Relaxed structures: I4/m Nb21S8(100) on Fm-3m CaO(100)

1 cell of Nb21S8(100) on 5 of CaO(100), with [001] along [011]; the film is strained by +0.9% and +0.9% in the plane and −0.8% along its normal. The learned potential PET-MAD placed the film on the substrate, for up to three pairs of terminations. DFT then relaxed up to 6 Å on each side of the interface, with the rest of the substrate held and the rest of the film rigid, and the same atoms of each slab alone.

The interface (40 Ca, 42 Nb, 40 O and 16 S atoms), relaxed in r2SCAN+rVV10:
138
Lattice="3.3892 0 0 0 16.9459 0 0 0 48" pbc="T T F"
Ca 1.695 1.692 6.889
O 3.389 3.386 6.92
Ca 1.695 5.081 6.889
O 3.389 6.775 6.92
Ca 1.695 8.47 6.889
O 3.389 10.165 6.92
Ca 1.695 11.859 6.889
O 3.389 13.554 6.92
Ca 1.695 15.248 6.889
O 3.389 16.943 6.92
Ca 0.001 -0.001 9.255
O 1.694 1.694 9.265
Ca 0.001 3.388 9.255
O 1.694 5.084 9.265
Ca 0.001 6.777 9.255
O 1.694 8.473 9.265
Ca 0.001 10.166 9.255
O 1.694 11.862 9.265
Ca 0.001 13.556 9.255
O 1.694 15.251 9.265
O 0 0 11.647
Ca 1.695 1.695 11.647
O 0 3.389 11.647
Ca 1.695 5.084 11.647
O 0 6.778 11.647
Ca 1.695 8.473 11.647
O 0 10.168 11.647
Ca 1.695 11.862 11.647
O 0 13.557 11.647
Ca 1.695 15.251 11.647
Ca 0 0 14.043
O 1.695 1.695 14.043
Ca 0 3.389 14.043
O 1.695 5.084 14.043
Ca 0 6.778 14.043
O 1.695 8.473 14.043
Ca 0 10.168 14.043
O 1.695 11.862 14.043
Ca 0 13.557 14.043
O 1.695 15.251 14.043
O 0 0 16.44
Ca 1.695 1.695 16.44
O 0 3.389 16.44
Ca 1.695 5.084 16.44
O 0 6.778 16.44
Ca 1.695 8.473 16.44
O 0 10.168 16.44
Ca 1.695 11.862 16.44
O 0 13.557 16.44
Ca 1.695 15.251 16.44
Ca 0 0 18.836
O 1.695 1.695 18.836
Ca 0 3.389 18.836
O 1.695 5.084 18.836
Ca 0 6.778 18.836
O 1.695 8.473 18.836
Ca 0 10.168 18.836
O 1.695 11.862 18.836
Ca 0 13.557 18.836
O 1.695 15.251 18.836
O 0.069 10.227 21.125
Ca 1.647 1.692 21.208
O 3.338 3.394 21.247
Ca 1.757 8.441 21.199
Ca 1.732 11.909 21.184
Ca 1.661 15.271 21.238
O 3.349 16.895 21.236
Ca 1.641 5.023 21.261
O 3.387 6.718 21.278
O 3.379 13.586 21.26
O 1.605 1.652 23.438
O 2.096 8.657 23.416
Ca 0.311 10.192 23.379
O 1.65 12.006 23.639
Ca 3.303 0.089 23.658
Ca 3.273 3.224 23.747
Ca 3.178 6.674 23.682
Ca 3.314 13.543 23.668
O 1.532 4.951 23.838
O 1.592 15.249 23.811
S 1.231 7.409 25.854
Nb 2.818 9.31 25.896
Nb 1.511 11.669 25.931
Nb 1.524 15.204 25.919
Nb 1.38 4.851 26.137
S 1.363 2.422 26.671
S 3.157 13.431 26.73
Nb 3.074 0.451 27.12
Nb 2.98 6.555 27.449
Nb 1.28 8.964 27.984
S 1.371 15.919 28.226
Nb 3.059 3.521 28.378
Nb 3.073 11.257 28.351
Nb 1.432 13.545 28.765
Nb 1.375 1.339 29.203
Nb 1.341 5.971 29.64
Nb 3.033 8.467 30.099
Nb 3.067 16.009 30.098
S 1.361 3.635 30.304
Nb 1.357 10.723 30.582
Nb 3.059 12.988 31.172
S 1.362 0.269 31.531
Nb 3.055 2.174 31.493
S 3.056 6.214 31.489
Nb 1.362 7.877 32.298
Nb 1.362 14.928 32.4
Nb 1.363 4.609 32.572
S 1.364 12.168 32.794
Nb 3.058 10.17 32.926
Nb 1.359 1.042 33.881
S 3.057 15.988 34.01
Nb 3.057 6.623 34.239
Nb 3.059 13.223 34.408
Nb 3.057 3.332 34.505
S 1.364 5.006 35.304
Nb 1.364 9.041 35.321
S 3.057 10.944 35.282
Nb 1.362 15.17 35.63
Nb 3.056 0.491 36.224
S 3.061 7.565 36.518
Nb 1.361 2.761 36.709
Nb 1.362 12.107 36.741
Nb 3.055 5.196 37.21
Nb 3.06 9.838 37.62
Nb 3.056 14.542 37.924
Nb 1.363 16.912 38.419
Nb 1.368 7.54 38.535
S 3.06 12.211 38.548
Nb 3.058 2.214 38.913
Nb 1.366 4.436 39.446
Nb 1.365 10.767 39.704
S 3.059 8.803 40.044
S 1.366 14.709 39.967
Nb 3.061 6.279 40.355
Nb 3.061 16.478 40.59
Nb 3.062 13.013 40.711
Nb 1.367 1.761 41.092
S 3.06 3.685 41.181

The strained slab of I4/m Nb21S8(100) alone (42 Nb and 16 S atoms), relaxed in r2SCAN+rVV10:
58
Lattice="3.3892 0 0 0 16.9459 0 0 0 28.8" pbc="T T F"
S 1.324 7.418 6.568
Nb 3.02 9.397 6.74
Nb 1.326 15.033 7.084
Nb 1.326 11.657 7.166
Nb 1.325 4.894 7.435
S 1.324 2.38 7.772
S 3.02 13.405 7.9
Nb 3.019 0.411 8.106
Nb 3.019 6.705 8.364
Nb 1.325 8.955 8.871
S 1.324 15.906 9.228
Nb 3.018 3.591 9.341
Nb 3.02 11.201 9.386
Nb 1.326 13.563 9.896
Nb 1.324 1.323 10.206
Nb 1.324 5.976 10.606
Nb 3.019 8.417 11.064
Nb 3.019 16.007 11.074
S 1.323 3.616 11.311
Nb 1.326 10.656 11.596
Nb 3.022 12.945 12.171
S 1.324 0.226 12.53
Nb 3.018 2.131 12.491
S 3.019 6.171 12.488
Nb 1.325 7.834 13.297
Nb 1.325 14.885 13.399
Nb 1.325 4.566 13.57
S 1.326 12.125 13.793
Nb 3.021 10.127 13.925
Nb 1.322 0.999 14.88
S 3.019 15.945 15.009
Nb 3.02 6.58 15.238
Nb 3.022 13.18 15.407
Nb 3.019 3.289 15.504
S 1.327 4.963 16.303
Nb 1.327 8.998 16.32
S 3.02 10.901 16.281
Nb 1.324 15.127 16.629
Nb 3.019 0.448 17.223
S 3.024 7.522 17.517
Nb 1.324 2.718 17.708
Nb 1.325 12.064 17.739
Nb 3.018 5.153 18.208
Nb 3.023 9.795 18.619
Nb 3.018 14.499 18.923
Nb 1.325 16.869 19.418
Nb 1.331 7.497 19.534
S 3.022 12.168 19.547
Nb 3.02 2.171 19.911
Nb 1.329 4.394 20.445
Nb 1.328 10.724 20.703
S 3.021 8.761 21.043
S 1.328 14.666 20.966
Nb 3.023 6.236 21.354
Nb 3.023 16.435 21.588
Nb 3.024 12.97 21.709
Nb 1.33 1.718 22.091
S 3.023 3.642 22.18
